Relaxed surfaces of MgTa2S4 (Pnnm)

Miller indices refer to the conventional cell with roughly a = 12.9 Å, b = 5.7 Å, c = 3.3 Å. A slab's termination, or an adsorbate's site, needn't be the most stable one. Unless it was free, the lattice is the bulk crystal's, which may come from another functional.

A (100) slab (4 Mg, 16 S and 8 Ta atoms), relaxed in r2SCAN:
28
Lattice="6.6727 0 0 3.2831 5.8091 0 0 0 27.8326" pbc="T T F"
Mg 3.363 0.016 7.739
S 3.345 1.972 9.114
S 6.691 1.957 9.111
S 4.976 4.85 9.134
S 8.341 4.846 9.114
Ta 3.389 0.031 10.723
Ta 6.687 0.04 10.653
Ta 1.67 2.921 10.676
Ta 5.019 2.898 10.653
S 4.988 4.857 12.247
S 3.339 1.96 12.251
S 6.695 1.96 12.265
S 8.327 4.847 12.251
Mg 4.972 2.914 13.916
Mg 3.289 5.799 13.916
S 1.639 0.944 15.581
S 4.955 0.945 15.568
S 3.273 3.857 15.586
S 6.606 3.867 15.581
Ta 8.261 2.874 17.109
Ta 6.631 0.007 17.18
Ta 4.963 2.865 17.18
Ta 6.591 5.792 17.157
S 1.633 0.932 18.718
S 4.96 0.947 18.722
S 3.285 3.864 18.699
S 6.593 3.868 18.718
Mg 8.287 2.889 20.093

A (100) slab (2 Mg, 8 S and 4 Ta atoms), relaxed in r2SCAN with the first 7 atoms held:
14
Lattice="3.3628 0 0 0 5.7633 0 0 0 26.1785" pbc="T T F"
Ta 0 0.046 10.66
Ta 1.681 2.928 10.706
S 0 3.876 12.25
S 1.681 1.007 12.262
Mg 0 0 13.916
S 0 1.888 15.583
S 1.681 4.756 15.57
Mg 1.681 2.824 7.396
S 1.681 0.989 9.119
S 0 3.896 9.112
Ta 1.681 2.81 17.152
Ta 0 5.744 17.179
S 0 1.887 18.694
S 1.681 4.754 18.669
